Relaxed structures: P63/mmc Ru(10-10) on Pm-3m CoAl(110)

6 cells of Ru(10-10) on 6 of CoAl(110), with [1-210] along [1-10]; the film is strained by −1.0% and −1.6% in the plane and +0.9% along its normal. The learned potential PET-MAD placed the film on the substrate, for up to three pairs of terminations. DFT then relaxed up to 6 Å on each side of the interface, with the rest of the substrate held and the rest of the film rigid, and the same atoms of each slab alone.

The strained slab of P63/mmc Ru(10-10) alone (Ru60), relaxed in r2SCAN+rVV10:
60
Lattice="0 7.9663 0 -8.4495 0 0 0 0 23.04" pbc="T T F"
Ru -6.323 1.974 6.476
Ru -2.098 1.974 6.476
Ru -6.323 4.629 6.476
Ru -2.098 4.63 6.476
Ru -6.323 7.285 6.476
Ru -2.098 7.285 6.476
Ru -8.435 0.646 7.22
Ru -4.21 0.646 7.22
Ru -8.435 3.302 7.22
Ru -4.21 3.302 7.22
Ru -8.435 5.957 7.22
Ru -4.21 5.957 7.22
Ru -6.323 0.646 8.742
Ru -2.098 0.646 8.742
Ru -6.322 3.301 8.742
Ru -2.098 3.301 8.742
Ru -6.323 5.957 8.742
Ru -2.098 5.957 8.742
Ru -8.435 1.974 9.555
Ru -4.21 1.974 9.555
Ru -8.435 4.63 9.555
Ru -4.21 4.63 9.555
Ru -8.435 7.285 9.555
Ru -4.21 7.285 9.555
Ru -6.323 1.974 11.101
Ru -2.098 1.974 11.101
Ru -6.323 4.629 11.101
Ru -2.098 4.629 11.101
Ru -6.323 7.285 11.101
Ru -2.098 7.285 11.101
Ru -8.435 0.647 11.909
Ru -4.211 0.647 11.909
Ru -8.435 3.302 11.909
Ru -4.211 3.302 11.909
Ru -8.435 5.957 11.909
Ru -4.211 5.957 11.909
Ru -6.324 0.645 13.488
Ru -2.099 0.645 13.488
Ru -6.324 3.3 13.488
Ru -2.099 3.3 13.488
Ru -6.324 5.955 13.488
Ru -2.099 5.955 13.488
Ru -8.434 1.972 14.274
Ru -4.21 1.972 14.274
Ru -8.434 4.628 14.274
Ru -4.21 4.628 14.274
Ru -8.434 7.283 14.274
Ru -4.21 7.283 14.274
Ru -6.324 1.972 15.8
Ru -2.099 1.972 15.8
Ru -6.324 4.627 15.8
Ru -2.099 4.627 15.8
Ru -6.324 7.282 15.8
Ru -2.099 7.282 15.8
Ru -8.439 0.644 16.493
Ru -4.215 0.644 16.493
Ru -8.439 3.299 16.493
Ru -4.215 3.299 16.493
Ru -8.439 5.955 16.493
Ru -4.215 5.955 16.493
